Relaxed point defects in In2GaAs3 (I-4m2)

Each is one defect in a periodic cell, named by the atoms that it adds and removes. Nearby atoms may have rearranged, and its site needn't be the most stable one. Unless it was free, the lattice is the bulk crystal's, which may come from another functional.

One As vacancy (As26Ga9In18, charge -3), loosely relaxed in r2SCAN+rVV10:
53
Lattice="12.5692 0 0 0 12.5692 0 6.2846 6.2846 8.9459" pbc="T T T"
Ga 4.179 4.189 0.012
Ga 12.57 4.243 0.016
Ga 0.058 12.581 0.023
As 2.094 4.198 1.335
As 6.312 8.359 1.34
As 10.487 12.539 1.296
As 6.278 12.561 1.326
As 10.521 4.036 1.426
As 6.291 4.155 1.357
As 10.516 8.327 1.358
As 2.114 8.461 1.368
As 2.096 12.764 1.433
In 10.518 6.201 2.913
In 2.033 6.309 2.89
In 6.275 6.264 2.926
In 6.285 10.464 2.909
In 10.524 10.458 2.901
In 14.583 10.598 2.918
In 6.292 14.624 2.968
In 14.108 2.301 3.201
In 11.053 14.349 3.154
As 8.566 14.636 4.362
As 4.069 14.663 4.403
As 12.565 6.165 4.537
As 4.162 6.259 4.47
As 8.394 6.265 4.475
As 4.169 10.489 4.462
As 8.396 10.49 4.469
As 12.54 10.661 4.577
In 12.773 16.203 5.737
In 12.254 13.145 5.788
In 8.37 8.38 6.03
In 12.528 8.387 5.97
In 16.739 8.372 6.015
In 8.362 12.619 6.037
In 16.675 12.613 6.024
In 8.5 16.68 6.02
In 16.782 16.699 6.051
As 14.511 12.62 7.513
As 10.666 16.76 7.505
As 6.266 8.409 7.6
As 10.465 8.376 7.612
As 14.628 8.388 7.58
As 6.231 12.612 7.582
As 10.442 12.584 7.642
As 6.365 16.781 7.572
As 14.67 16.76 7.605
Ga 14.661 6.277 8.926
Ga 14.662 10.476 8.94
Ga 6.322 14.703 8.942
Ga 10.483 14.723 8.917
Ga 14.716 14.668 8.925
Ga 10.413 18.795 8.941

One As vacancy (As26Ga9In18, charge +1), relaxed in r2SCAN+rVV10:
53
Lattice="12.5692 0 0 0 12.5692 0 6.2846 6.2846 8.9459" pbc="T T T"
Ga 4.2 0.02 0.002
Ga 8.364 0.038 0.013
Ga 4.204 8.367 0.022
Ga 8.411 8.368 0.027
As 2.075 4.211 1.316
As 2.097 8.366 1.337
As 6.306 8.37 1.339
As 10.505 8.37 1.349
As 2.071 12.527 1.316
As 6.284 12.552 1.345
As 6.286 4.188 1.352
As 10.504 4.168 1.35
As 10.503 12.58 1.355
In 2.047 2.071 2.853
In 6.275 2.078 2.904
In 2.11 6.281 2.913
In 6.292 6.287 2.917
In 10.449 6.27 2.903
In 2.078 10.447 2.917
In 6.291 10.453 2.919
In 10.478 10.467 2.907
In 10.696 14.646 3.006
As 8.456 14.659 4.435
As 12.568 6.239 4.45
As 4.197 6.292 4.47
As 8.379 6.282 4.482
As 4.189 10.474 4.457
As 8.386 10.481 4.469
As 12.566 10.534 4.49
As 4.126 14.663 4.476
In 12.553 12.747 5.94
In 8.355 8.385 6.019
In 12.548 8.373 6.038
In 16.762 8.387 6.023
In 16.745 12.55 6.028
In 8.372 12.578 6.024
In 8.351 16.734 6.014
In 16.758 16.769 6.02
In 12.545 16.784 6.12
As 6.275 8.4 7.601
As 10.453 8.383 7.596
As 14.66 8.381 7.586
As 6.275 12.6 7.584
As 10.48 12.599 7.584
As 14.646 12.597 7.588
As 10.421 16.742 7.632
As 14.694 16.746 7.628
As 6.272 16.761 7.598
Ga 6.272 6.295 8.917
Ga 14.633 10.442 8.943
Ga 6.273 10.509 8.911
Ga 10.507 10.46 8.933
Ga 6.296 14.674 8.939

One As vacancy (As26Ga9In18, charge -1), loosely relaxed in r2SCAN+rVV10:
53
Lattice="12.5692 0 0 0 12.5692 0 6.2846 6.2846 8.9459" pbc="T T T"
Ga 4.195 4.188 0.005
Ga 4.155 8.417 0.079
Ga 8.474 8.42 0.087
As 2.074 4.169 1.305
As 10.531 4.217 1.287
As 2.099 12.556 1.287
As 6.298 12.562 1.346
As 10.523 12.553 1.279
As 6.288 4.177 1.358
As 2.061 8.379 1.422
As 6.313 8.369 1.361
As 10.567 8.393 1.43
In 11.005 2.08 2.823
In 14.083 2.036 2.862
In 6.253 2.074 2.944
In 14.595 6.223 2.934
In 6.275 6.277 2.933
In 6.288 10.463 2.925
In 14.588 10.519 2.945
In 10.516 6.245 2.951
In 10.549 10.532 2.959
As 8.637 14.672 4.307
As 3.937 14.656 4.354
As 4.162 6.259 4.471
As 8.388 6.272 4.476
As 4.175 10.484 4.463
As 8.403 10.5 4.47
As 12.558 6.03 4.585
As 12.575 10.731 4.632
In 12.547 8.346 5.993
In 8.365 8.385 6.015
In 16.749 8.371 6.007
In 8.437 12.647 5.98
In 16.721 12.613 5.987
In 8.424 16.685 5.993
In 16.699 16.69 6.008
In 12.554 13.097 6.118
In 12.509 16.175 6.075
As 6.298 12.664 7.509
As 6.285 16.725 7.519
As 6.271 8.409 7.578
As 10.466 8.395 7.591
As 14.649 8.385 7.581
As 14.641 16.741 7.632
As 10.455 12.62 7.661
As 14.692 12.629 7.653
As 10.462 16.765 7.651
Ga 6.319 6.251 8.861
Ga 10.486 6.299 8.941
Ga 14.662 6.292 8.934
Ga 14.644 10.458 8.941
Ga 6.321 10.57 8.852
Ga 6.313 14.692 8.943

One As vacancy (As26Ga9In18, charge -2, atomic moments summing to 0.6 μB), relaxed in r2SCAN+rVV10:
53
Lattice="12.5692 0 0 0 12.5692 0 6.2846 6.2846 8.9459" pbc="T T T"
Ga 4.188 4.176 0.02
Ga 4.177 8.427 0.024
Ga 8.453 8.4 0.036
As 10.52 4.132 1.348
As 2.077 4.185 1.323
As 10.496 12.539 1.273
As 6.288 12.562 1.34
As 6.293 4.159 1.364
As 2.089 8.424 1.395
As 6.313 8.36 1.351
As 10.543 8.366 1.394
As 2.095 12.679 1.366
In 10.514 6.229 2.93
In 6.272 6.267 2.931
In 14.594 6.269 2.911
In 6.282 10.461 2.915
In 10.53 10.504 2.929
In 14.586 10.567 2.925
In 11.015 14.522 2.946
In 6.286 14.63 2.968
In 14.081 2.182 3.057
As 8.616 14.649 4.344
As 4.01 14.654 4.38
As 4.159 6.256 4.47
As 8.389 6.263 4.476
As 4.167 10.486 4.462
As 8.394 10.49 4.469
As 12.557 6.105 4.56
As 12.554 10.711 4.595
In 12.654 16.177 5.884
In 8.365 8.377 6.023
In 12.533 8.381 5.972
In 16.739 8.37 6.008
In 8.409 12.625 6.01
In 16.705 12.61 6.009
In 12.428 13.11 5.994
In 8.469 16.681 6.012
In 16.742 16.691 6.028
As 6.272 12.638 7.545
As 6.327 16.755 7.544
As 6.264 8.409 7.586
As 10.465 8.382 7.6
As 14.632 8.388 7.574
As 14.607 12.618 7.59
As 14.658 16.744 7.616
As 10.581 16.761 7.573
As 10.444 12.591 7.667
Ga 6.33 6.275 8.914
Ga 14.651 6.284 8.92
Ga 6.302 10.548 8.904
Ga 14.651 10.464 8.941
Ga 6.32 14.7 8.942
Ga 10.451 18.831 8.943

One As vacancy (As26Ga9In18, charge -4, atomic moments summing to 0.6 μB), relaxed in r2SCAN+rVV10:
53
Lattice="12.5692 0 0 0 12.5692 0 6.2846 6.2846 8.9459" pbc="T T T"
Ga 0.014 4.242 0.018
Ga 4.153 4.21 0.003
Ga 12.603 12.586 0.062
As 6.279 4.138 1.347
As 6.307 8.359 1.338
As 6.272 12.557 1.317
As 2.083 4.122 1.371
As 10.5 4.091 1.374
As 2.135 8.438 1.355
As 10.519 8.388 1.351
As 10.479 12.63 1.36
As 2.092 12.751 1.45
In 6.271 6.249 2.915
In 10.523 6.242 2.882
In 2.03 6.277 2.873
In 6.269 10.468 2.908
In 10.523 10.515 2.908
In 14.584 10.574 2.916
In 6.278 14.615 2.979
In 11.028 14.542 3.204
In 14.071 14.76 3.309
As 8.531 14.642 4.366
As 4.087 14.653 4.423
As 12.557 6.182 4.516
As 4.159 6.254 4.469
As 8.397 6.26 4.458
As 4.164 10.493 4.48
As 8.387 10.484 4.47
As 12.545 10.629 4.573
In 12.665 16.168 5.632
In 12.446 13.125 5.736
In 8.372 8.365 6.031
In 12.519 8.375 5.958
In 16.723 8.366 6.024
In 8.416 12.621 6.031
In 8.477 16.68 6.023
In 16.717 12.619 6.056
In 16.75 16.695 6.065
As 10.655 16.757 7.489
As 6.262 8.402 7.601
As 10.462 8.37 7.62
As 14.611 8.374 7.591
As 6.291 12.614 7.59
As 10.532 12.575 7.579
As 14.565 12.597 7.565
As 14.596 16.747 7.569
As 6.342 16.802 7.584
Ga 14.671 10.482 8.941
Ga 6.332 14.714 8.942
Ga 10.49 14.699 8.878
Ga 14.717 14.679 8.922
Ga 10.397 18.779 8.941
Ga 14.684 18.818 8.935

One Ga vacancy (As27Ga8In18, charge -3), loosely relaxed in r2SCAN+rVV10:
53
Lattice="12.5692 0 0 0 12.5692 0 6.2846 6.2846 8.9459" pbc="T T T"
Ga 4.195 4.196 -0.001
Ga 4.196 8.399 0.001
Ga 8.49 12.567 0.041
Ga 4.222 12.562 0.103
As 10.733 12.497 1.056
As 2.036 12.483 1.157
As 2.085 4.165 1.317
As 10.486 4.168 1.339
As 2.103 8.348 1.348
As 6.374 12.559 1.347
As 6.299 4.186 1.354
As 10.478 8.345 1.363
As 6.3 8.362 1.355
In 2.138 10.524 2.848
In 10.456 10.563 2.81
In 2.121 14.516 2.79
In 10.459 14.484 2.769
In 6.311 2.071 2.947
In 2.09 6.238 2.919
In 10.401 6.239 2.944
In 6.319 10.472 2.938
In 6.264 6.271 2.966
As 12.573 10.451 4.414
As 12.575 14.629 4.382
As 4.163 6.293 4.53
As 12.543 6.261 4.472
As 4.198 10.486 4.471
As 8.428 10.454 4.488
As 4.172 14.715 4.457
As 8.442 14.724 4.472
As 8.343 6.289 4.562
In 12.522 8.378 6.024
In 8.356 12.593 5.997
In 12.557 12.551 5.979
In 16.758 12.606 6.005
In 12.524 16.689 5.999
In 16.807 8.427 6.094
In 16.849 16.745 6.134
In 8.229 8.404 6.155
In 8.199 16.741 6.174
As 10.448 8.372 7.625
As 14.631 8.387 7.596
As 10.471 12.584 7.589
As 14.648 12.587 7.589
As 6.274 12.66 7.597
As 10.453 16.772 7.604
As 14.63 16.763 7.579
As 6.195 8.321 7.786
As 6.213 17.02 7.889
Ga 6.274 10.508 8.839
Ga 14.684 10.481 8.941
Ga 14.685 14.686 8.945
Ga 6.283 14.776 8.904

One Ga vacancy (As27Ga8In18, charge -2, atomic moments summing to 0.6 μB), loosely relaxed in r2SCAN+rVV10:
53
Lattice="12.5692 0 0 0 12.5692 0 6.2846 6.2846 8.9459" pbc="T T T"
Ga 8.396 4.199 0.001
Ga 8.481 12.56 0.046
Ga 4.231 12.562 0.06
As 10.74 12.515 1.055
As 2.069 12.495 1.196
As 2.097 4.172 1.332
As 10.481 4.175 1.35
As 2.104 8.342 1.339
As 6.297 4.185 1.354
As 6.3 8.359 1.35
As 10.479 8.354 1.362
As 6.362 12.56 1.353
In 10.454 10.565 2.807
In 2.116 14.541 2.818
In 10.453 14.487 2.775
In 6.312 2.073 2.946
In 2.081 6.242 2.928
In 10.403 6.248 2.945
In 2.106 10.479 2.865
In 6.313 10.461 2.927
In 6.27 6.27 2.958
As 12.562 10.457 4.424
As 12.568 14.633 4.389
As 4.171 6.279 4.52
As 12.543 6.26 4.472
As 4.201 10.488 4.472
As 8.42 10.468 4.478
As 4.185 14.708 4.466
As 8.44 14.724 4.471
As 8.346 6.283 4.554
In 12.526 8.368 6.016
In 8.356 12.596 5.997
In 12.555 12.557 5.986
In 16.746 12.6 6.016
In 12.532 16.69 5.999
In 8.254 8.399 6.127
In 16.762 8.394 6.078
In 16.85 16.741 6.137
In 8.203 16.737 6.167
As 10.455 8.382 7.612
As 14.625 8.39 7.605
As 6.274 12.647 7.59
As 10.469 12.583 7.589
As 14.643 12.585 7.594
As 10.458 16.766 7.593
As 14.639 16.764 7.582
As 6.208 8.354 7.748
As 6.231 17.025 7.889
Ga 6.277 10.517 8.883
Ga 10.48 10.482 8.945
Ga 10.483 14.681 8.942
Ga 14.683 14.684 8.945
Ga 6.275 14.766 8.898

One In vacancy (As27Ga9In17, charge -3), relaxed in r2SCAN+rVV10:
53
Lattice="12.5692 0 0 0 12.5692 0 6.2846 6.2846 8.9459" pbc="T T T"
Ga 12.577 0.023 0.023
Ga 0.038 8.38 0.021
As 6.303 4.146 1.317
As 2.146 4.189 1.31
As 10.518 4.189 1.343
As 2.144 8.421 1.34
As 6.301 8.355 1.306
As 6.276 12.533 1.323
As 10.519 8.425 1.373
As 2.097 12.553 1.369
As 10.469 12.559 1.353
In 6.239 2.06 2.919
In 14.516 2.12 2.947
In 2.066 6.293 2.882
In 6.282 6.253 2.883
In 10.523 6.296 2.91
In 6.233 10.426 2.913
In 10.576 2.109 2.953
In 10.602 10.489 3.028
In 14.461 10.462 3.03
As 8.366 10.493 4.448
As 8.38 14.63 4.439
As 4.185 6.282 4.469
As 8.392 6.28 4.462
As 12.591 6.326 4.52
As 4.133 10.497 4.475
As 4.128 14.625 4.468
As 12.544 14.374 4.607
As 12.522 10.889 4.775
In 12.552 16.636 5.908
In 8.384 8.396 6.024
In 16.717 8.392 6.039
In 12.552 8.546 5.96
In 8.381 16.722 6.018
In 16.723 16.73 6.03
In 8.497 12.56 6.097
In 16.625 12.558 6.138
As 10.8 12.545 7.343
As 14.41 12.562 7.514
As 6.275 8.408 7.605
As 10.482 8.393 7.61
As 14.624 8.408 7.627
As 6.296 12.603 7.567
As 10.492 16.734 7.585
As 14.616 16.727 7.598
As 6.275 16.777 7.603
Ga 10.509 10.588 8.844
Ga 10.496 14.536 8.836
Ga 14.67 6.274 8.921
Ga 6.323 10.532 8.942
Ga 14.716 10.578 8.918
Ga 14.722 14.569 8.916
Ga 10.452 18.837 8.925

One In vacancy (As27Ga9In17, charge -2, atomic moments summing to 0.6 μB), relaxed in r2SCAN+rVV10:
53
Lattice="12.5692 0 0 0 12.5692 0 6.2846 6.2846 8.9459" pbc="T T T"
Ga 12.579 0.016 0.021
Ga 0.031 8.378 0.022
As 2.14 4.195 1.308
As 6.281 4.15 1.329
As 10.501 4.197 1.335
As 2.139 8.422 1.34
As 6.289 8.359 1.316
As 6.271 12.532 1.33
As 10.47 12.545 1.35
As 10.513 8.423 1.376
As 2.1 12.544 1.364
In 6.248 2.053 2.921
In 10.532 2.08 2.939
In 14.54 2.105 2.93
In 2.065 6.296 2.879
In 6.279 6.259 2.89
In 10.505 6.295 2.918
In 6.244 10.427 2.922
In 10.62 10.488 3.044
In 14.451 10.462 3.028
As 4.179 6.28 4.464
As 8.384 6.285 4.469
As 12.586 6.328 4.51
As 4.131 10.484 4.463
As 8.385 10.499 4.454
As 4.137 14.636 4.463
As 8.382 14.633 4.458
As 12.548 14.414 4.577
As 12.544 10.935 4.794
In 12.543 8.557 5.946
In 12.544 16.648 5.933
In 8.388 8.401 6.027
In 16.725 8.387 6.033
In 8.379 16.731 6.026
In 16.728 16.735 6.029
In 8.518 12.555 6.102
In 16.655 12.552 6.092
As 10.842 12.555 7.34
As 14.481 12.566 7.544
As 6.277 8.399 7.602
As 10.489 8.396 7.604
As 14.621 8.389 7.605
As 6.305 12.597 7.572
As 10.486 16.733 7.592
As 14.62 16.738 7.594
As 6.273 16.772 7.605
Ga 10.501 10.587 8.83
Ga 10.49 14.532 8.837
Ga 10.451 6.268 8.922
Ga 6.316 10.514 8.937
Ga 14.663 10.514 8.923
Ga 14.695 14.608 8.934
Ga 14.653 18.835 8.932

One interstitial As atom (As28Ga9In18, charge +1), loosely relaxed in r2SCAN+rVV10:
55
Lattice="12.5692 0 0 0 12.5692 0 6.2846 6.2846 8.9459" pbc="T T T"
Ga 7.67 0.512 0.022
Ga 0.004 4.153 0.006
Ga 4.166 4.218 0.011
Ga 0.048 8.325 0.011
Ga 4.197 8.4 0.014
Ga 8.353 4.239 0.052
As 8.908 11.345 0.94
As 10.474 4.071 1.327
As 6.335 8.354 1.28
As 2.083 4.146 1.355
As 6.256 4.186 1.351
As 2.123 8.332 1.361
As 10.543 8.274 1.354
As 1.989 12.552 1.411
As 5.786 12.65 1.386
As 10.999 12.345 1.531
In 6.388 10.48 2.788
In 2.091 6.233 2.926
In 10.495 6.158 2.901
In 6.304 6.293 2.898
In 2.179 10.414 2.922
In 10.488 14.553 2.913
In 6.171 2.135 2.968
In 14.6 2.089 2.971
In 10.753 10.221 3.109
As 4.314 10.427 4.43
As 8.469 10.482 4.392
As 8.351 14.554 4.403
As 4.206 6.252 4.454
As 8.396 6.258 4.451
As 12.575 6.283 4.493
As 4.111 14.64 4.549
As 12.776 10.448 4.635
As 12.539 14.718 4.579
In 8.314 8.401 5.948
In 8.407 16.671 5.926
In 16.763 8.333 6
In 8.366 12.503 6.039
In 16.766 12.486 6.028
In 4.274 16.758 6.033
In 12.481 8.346 6.078
In 12.546 12.594 6.093
In 12.493 16.841 6.134
As 14.621 8.546 7.542
As 6.268 8.358 7.578
As 10.357 8.443 7.579
As 6.282 12.523 7.612
As 14.68 12.526 7.602
As 10.444 12.593 7.63
As 6.364 16.68 7.569
As 14.759 16.686 7.626
As 10.386 16.797 7.647
Ga 6.427 6.23 8.798
Ga 10.164 6.377 8.893
Ga 14.736 14.564 8.92

One interstitial As atom (As28Ga9In18, charge -1), loosely relaxed in r2SCAN+rVV10:
55
Lattice="12.5692 0 0 0 12.5692 0 6.2846 6.2846 8.9459" pbc="T T T"
Ga 8.152 8.224 0.012
Ga 12.577 8.384 0.022
As 10.129 9.343 0.399
As 10.443 4.128 1.232
As 2.218 8.41 1.24
As 2.095 4.199 1.311
As 6.258 4.152 1.318
As 2.132 12.59 1.309
As 6.322 12.574 1.29
As 10.515 12.667 1.339
As 6.197 8.358 1.386
As 11.613 8.165 2.297
In 2.081 6.337 2.84
In 2.057 2.096 2.901
In 6.245 2.058 2.913
In 10.478 2.141 2.919
In 10.317 6.108 2.857
In 6.19 6.227 2.909
In 2.064 10.463 2.871
In 6.266 10.501 2.891
In 10.405 10.52 2.875
As 8.303 6.31 4.446
As 12.555 6.328 4.396
As 4.128 6.301 4.47
As 4.166 10.532 4.451
As 8.353 10.518 4.465
As 12.555 10.626 4.46
As 4.156 14.706 4.481
As 8.366 14.712 4.455
As 12.558 14.762 4.492
In 12.551 8.452 5.919
In 8.405 4.241 6.023
In 12.649 4.332 6.006
In 8.377 8.406 6.003
In 16.756 8.422 5.987
In 8.363 12.626 6.031
In 12.556 12.645 6.021
In 16.717 12.612 6.046
In 16.776 16.796 6.059
As 14.631 8.388 7.519
As 10.529 16.795 7.545
As 6.278 8.41 7.569
As 10.486 8.406 7.552
As 14.608 12.508 7.595
As 6.255 12.61 7.603
As 10.466 12.619 7.589
As 6.348 16.809 7.593
As 14.67 16.811 7.604
Ga 6.316 6.329 8.926
Ga 10.5 6.304 8.9
Ga 14.72 6.34 8.896
Ga 14.606 10.415 8.886
Ga 6.3 10.503 8.905
Ga 10.461 10.496 8.899
Ga 10.523 14.728 8.907

One interstitial As atom (As28Ga9In18, charge -3), relaxed in r2SCAN+rVV10:
55
Lattice="12.5692 0 0 0 12.5692 0 6.2846 6.2846 8.9459" pbc="T T T"
Ga 0.089 0.024 0.027
Ga 8.458 0.041 0.047
Ga 0.067 4.2 0.032
Ga 8.438 4.209 0.045
Ga 8.237 8.394 0.137
Ga 12.596 8.432 0.053
As 5.758 9.267 0.304
Ga 4.161 7.543 0.582
As 6.322 4.041 1.322
As 10.544 8.389 1.287
As 2.174 4.15 1.363
As 10.542 4.209 1.389
As 2.025 8.327 1.384
As 2.217 12.574 1.351
As 6.391 12.607 1.432
As 10.568 12.595 1.387
In 5.52 6.278 2.348
As 7.442 7.928 2.432
In 6.257 10.301 2.783
In 2.149 10.447 2.901
In 10.482 10.44 2.928
In 10.492 2.108 2.986
In 2.142 6.249 2.975
In 10.492 6.351 2.962
In 2.12 14.638 2.97
In 6.367 14.651 3.031
As 8.288 6.321 4.336
As 12.61 6.322 4.482
As 4.241 10.446 4.478
As 12.618 10.524 4.477
As 8.364 10.556 4.468
As 4.229 14.664 4.548
As 4.22 6.203 4.593
As 12.607 14.728 4.561
As 8.438 14.764 4.609
In 8.45 8.363 5.933
In 12.649 8.417 6.032
In 8.386 12.579 6.038
In 12.624 4.307 6.106
In 8.533 4.416 6.083
In 4.261 8.349 6.052
In 16.771 12.538 6.081
In 12.575 12.597 6.095
In 16.832 16.739 6.17
As 10.513 8.324 7.538
As 6.38 8.404 7.61
As 14.737 8.411 7.631
As 10.443 12.388 7.582
As 6.309 12.599 7.646
As 6.399 16.776 7.642
As 14.667 12.6 7.676
As 10.567 16.818 7.68
As 14.742 16.792 7.681
Ga 10.637 6.328 8.929
Ga 10.537 10.318 8.88

One interstitial As atom (As28Ga9In18, charge +2, atomic moments summing to 0.6 μB), loosely relaxed in r2SCAN+rVV10:
55
Lattice="12.5692 0 0 0 12.5692 0 6.2846 6.2846 8.9459" pbc="T T T"
Ga 8.32 0.111 0.013
Ga 8.387 4.215 0.016
As 10.278 10.326 0.038
As 2.13 4.178 1.315
As 6.307 4.18 1.335
As 10.513 4.194 1.311
As 2.157 8.376 1.326
As 2.137 12.54 1.319
As 10.51 8.29 1.4
As 6.256 8.37 1.368
As 6.279 12.561 1.361
As 10.497 12.577 1.375
In 2.123 2.077 2.855
In 6.308 2.095 2.906
In 2.127 6.267 2.855
In 6.289 6.254 2.9
In 2.109 10.457 2.897
In 6.272 10.467 2.921
In 10.491 2.168 2.958
In 10.48 6.099 3.07
In 10.472 10.452 3.101
As 4.193 6.333 4.435
As 4.198 14.61 4.427
As 12.623 14.629 4.44
As 8.353 6.327 4.503
As 12.636 6.345 4.466
As 4.186 10.465 4.468
As 8.326 10.48 4.518
As 12.633 10.472 4.506
As 8.386 14.677 4.478
In 4.17 4.181 5.859
In 12.391 4.192 5.866
In 16.748 8.385 6.034
In 16.756 12.549 6.016
In 8.381 12.591 6.039
In 12.543 12.566 6.045
In 8.43 16.779 6.013
In 8.367 8.399 6.082
In 12.555 8.403 6.083
As 14.578 16.789 7.54
As 6.26 8.416 7.615
As 10.468 8.411 7.624
As 14.667 8.439 7.607
As 14.661 12.536 7.574
As 6.277 12.559 7.582
As 10.468 12.589 7.606
As 6.273 16.774 7.581
As 10.488 16.793 7.625
Ga 6.35 6.347 8.942
Ga 10.507 6.327 8.943
Ga 6.332 10.499 8.939
Ga 10.508 10.504 8.943
Ga 6.39 14.604 8.928
Ga 14.552 14.551 8.944
Ga 10.506 14.671 8.923

One interstitial As atom (As28Ga9In18, charge -2, atomic moments summing to 0.5 μB), loosely relaxed in r2SCAN+rVV10:
55
Lattice="12.5692 0 0 0 12.5692 0 6.2846 6.2846 8.9459" pbc="T T T"
Ga 8.465 0.049 0.043
Ga 0.051 4.168 0.025
Ga 8.44 4.214 0.034
Ga 0.08 8.398 0.036
Ga 0.083 12.56 0.029
Ga 8.327 8.429 0.078
As 5.817 9.308 0.33
Ga 4.202 7.627 0.538
As 6.307 4.046 1.305
As 10.595 8.393 1.279
As 2.209 12.549 1.348
As 2.141 4.125 1.38
As 10.529 4.179 1.384
As 2.062 8.286 1.427
As 10.563 12.579 1.383
As 6.387 12.654 1.405
As 7.48 8.055 2.382
In 5.699 6.27 2.475
In 6.269 10.416 2.819
In 10.438 6.333 2.917
In 2.162 10.44 2.915
In 10.498 10.436 2.934
In 14.59 6.201 3.005
In 2.099 14.603 2.973
In 6.365 14.671 3.042
In 10.484 14.651 2.987
As 8.24 6.303 4.32
As 4.143 6.226 4.549
As 12.51 6.322 4.508
As 4.25 10.467 4.489
As 12.629 10.523 4.483
As 8.391 10.57 4.491
As 4.218 14.66 4.532
As 8.438 14.75 4.613
As 12.593 14.709 4.564
In 8.411 8.357 5.926
In 4.256 8.361 6.042
In 12.642 8.428 6.04
In 8.538 4.405 6.071
In 8.402 12.587 6.073
In 12.582 12.59 6.106
In 16.781 12.557 6.087
In 16.853 16.737 6.128
In 12.598 16.851 6.098
As 10.49 8.319 7.523
As 6.36 8.369 7.609
As 14.731 8.414 7.624
As 10.464 12.366 7.63
As 6.407 16.753 7.632
As 14.75 16.825 7.638
As 6.316 12.57 7.652
As 14.678 12.611 7.675
As 10.554 16.802 7.696
Ga 10.615 6.329 8.921
Ga 10.496 10.288 8.911

One interstitial Ga atom (As27Ga10In18, charge +3), loosely relaxed in r2SCAN+rVV10:
55
Lattice="12.5692 0 0 0 12.5692 0 6.2846 6.2846 8.9459" pbc="T T T"
Ga 0.041 0.032 0.006
Ga 4.183 0.029 0.009
Ga 0.046 4.2 0.008
Ga 4.198 4.179 0.006
As 6.317 4.14 1.288
As 10.486 4.137 1.271
As 2.12 4.174 1.332
As 10.449 8.406 1.338
As 2.111 12.568 1.337
As 6.299 12.616 1.285
As 10.493 12.624 1.283
As 2.129 8.356 1.399
As 6.431 8.391 1.413
In 2.092 2.087 2.895
In 6.26 2.086 2.907
In 10.498 2.095 2.91
In 6.189 6.115 2.943
In 10.546 6.135 2.896
In 2.084 6.227 2.927
In 2.088 10.492 2.909
In 6.158 10.611 2.896
In 10.582 10.611 2.878
Ga 8.402 8.305 3.004
As 8.375 10.47 4.403
As 8.385 14.633 4.441
As 8.374 6.209 4.502
As 4.156 6.291 4.509
As 12.569 6.296 4.484
As 4.151 10.469 4.503
As 12.589 10.481 4.489
As 4.186 14.666 4.452
As 12.582 14.677 4.455
In 12.542 8.383 6.027
In 16.718 8.378 6.047
In 12.572 12.597 6.004
In 16.72 12.59 6.003
In 12.549 16.748 6.011
In 16.739 16.731 6.009
In 8.339 8.358 6.145
In 8.376 12.635 6.124
In 8.392 16.59 6.171
As 6.225 8.403 7.623
As 10.473 8.39 7.602
As 14.626 8.395 7.592
As 6.231 12.561 7.612
As 10.516 12.563 7.63
As 14.652 12.577 7.588
As 6.232 16.775 7.642
As 14.653 16.815 7.563
As 10.525 16.747 7.675
Ga 14.702 14.706 8.806
Ga 14.679 6.31 8.919
Ga 14.679 10.485 8.905
Ga 10.411 14.639 8.936
Ga 6.411 14.655 8.921

One interstitial In atom (As27Ga9In19, charge +3), relaxed in r2SCAN+rVV10:
55
Lattice="12.5692 0 0 0 12.5692 0 6.2846 6.2846 8.9459" pbc="T T T"
Ga 0.122 0.121 -0.001
Ga 8.293 0.13 0.01
Ga 0.053 4.21 0.019
Ga 8.381 4.204 0.015
Ga 8.278 8.271 0.001
In 10.467 10.474 0.007
As 2.134 4.184 1.326
As 6.301 4.182 1.326
As 10.502 4.173 1.316
As 2.15 8.369 1.346
As 2.154 12.552 1.343
As 10.495 8.283 1.383
As 6.255 8.372 1.358
As 6.262 12.546 1.355
As 10.504 12.659 1.406
In 2.109 2.093 2.866
In 6.263 2.095 2.867
In 2.102 6.26 2.883
In 6.256 6.255 2.883
In 2.106 10.458 2.899
In 6.251 10.456 2.916
In 10.466 6.131 3.031
In 10.471 2.227 3.057
In 10.461 10.444 3.123
As 4.184 6.334 4.448
As 4.19 14.582 4.43
As 8.332 6.341 4.47
As 12.605 6.316 4.472
As 4.177 10.454 4.469
As 8.305 10.476 4.509
As 12.628 10.468 4.495
As 8.322 14.611 4.476
As 12.627 14.615 4.474
In 4.16 4.167 5.822
In 8.511 4.192 5.897
In 12.417 4.179 5.914
In 16.748 8.384 6.041
In 16.744 12.528 6.023
In 8.383 8.395 6.075
In 12.548 8.385 6.057
In 8.381 12.547 6.076
In 12.543 12.539 6.062
As 6.366 16.781 7.537
As 6.272 8.436 7.598
As 10.473 8.417 7.616
As 14.658 8.434 7.594
As 6.262 12.542 7.588
As 14.662 12.535 7.585
As 10.469 12.583 7.617
As 10.462 16.784 7.631
As 14.573 16.775 7.558
Ga 10.498 6.337 8.925
Ga 10.503 10.5 8.944
Ga 6.415 14.578 8.926
Ga 10.492 14.662 8.929
